Relaxed surfaces of Lu2Si2O7 (P21/c)

Miller indices refer to the conventional cell with roughly a = 4.7 Å, b = 10.7 Å, c = 5.5 Å, beta = 96.0°. A slab's termination, or an adsorbate's site, needn't be the most stable one. Unless it was free, the lattice is the bulk crystal's, which may come from another functional.

A (010) slab (4 Lu, 14 O and 4 Si atoms), relaxed in r2SCAN:
22
Lattice="4.7039 0 0 -0.5978 5.4587 0 0 0 24.9015" pbc="T T F"
O 1.6 3.721 7.615
O 3.844 0.509 7.865
Lu 0.18 2.313 8.289
Si 2.506 4.699 8.521
O 3.585 3.662 9.259
O 1.609 5.257 9.794
O 0.752 1.98 10.298
Si 1.598 0.737 10.964
Lu 3.82 3.268 11.408
O -0.002 5.246 11.818
O 2.787 1.367 11.881
O 2.488 4.097 13.02
O 0.297 2.517 13.084
Lu 4.119 0.538 13.493
Si 1.3 3.467 13.938
O 0.453 4.71 14.604
O 1.908 2.528 15.107
O 3.884 0.932 15.643
Si 2.805 1.969 16.38
Lu -0.119 5.042 16.613
O 3.545 3.239 17.037
O 1.899 0.991 17.286

A (011) slab (12 Lu, 42 O and 12 Si atoms), relaxed in r2SCAN:
66
Lattice="4.7039 0 0 -0.5978 11.949 0 0 0 29.4316" pbc="T T F"
O 2.114 1.487 7.51
Lu 0.558 2.896 7.908
O 2.966 11.2 8.046
O 3.624 4.306 8.194
Si 2.974 0.649 8.581
O 0.598 7.984 8.604
Lu 3.861 9.496 8.831
O 4.208 1.606 9.161
O 1.574 3.429 9.632
Si 2.811 4.527 9.566
O 2.065 5.976 9.695
Si 1.37 7.43 9.9
O 2.097 0.367 9.959
O 2.6 8.492 10.175
O 0.053 10.191 10.607
O 3.771 4.314 10.878
Lu 0.237 2.388 11.124
Si 1.012 11.374 11.19
O 0.444 7.362 11.27
O 0.74 0.465 12.1
Lu 3.618 8.907 12.054
O 2.231 10.729 12.05
O 1.296 3.762 12.464
Lu -0.054 5.552 12.458
O 3.336 2.037 12.674
O 3.077 7.091 13.119
Si 2.468 3.196 13.432
Lu 3.815 0.07 13.56
O -0.286 10.125 13.68
O 3.481 4.352 13.952
O 1.027 5.915 14.373
Si 2.192 7.032 14.497
O 1.754 2.494 14.716
O 1.455 8.468 14.716
Si 0.718 9.904 14.934
O 1.884 11.022 15.058
O 0.028 0.635 15.479
O 3.197 6.812 15.752
Lu 4.397 4.917 15.871
Si 1.04 1.791 15.999
O -0.166 9.845 16.312
O 0.172 2.951 16.758
O 2.212 1.225 16.968
Lu 2.964 11.385 16.973
O 2.768 4.523 17.332
O 0.679 6.207 17.381
Lu 3.996 8.03 17.377
Si 1.898 5.562 18.242
O 2.467 9.574 18.162
Lu 3.271 2.6 18.307
O 4.441 0.674 18.554
O 2.857 6.745 18.825
O 0.311 8.444 19.256
O 1.411 4.62 19.473
Si 1.54 9.507 19.531
O 0.845 10.961 19.737
O 1.935 1.559 19.799
Si 0.697 0.46 19.866
O 4.004 3.382 20.271
Lu 3.754 7.44 20.601
O 2.312 8.952 20.828
Si 0.534 4.339 20.85
O 4.589 0.681 21.238
O -0.055 5.737 21.386
Lu 2.951 2.092 21.524
O 1.395 3.501 21.921
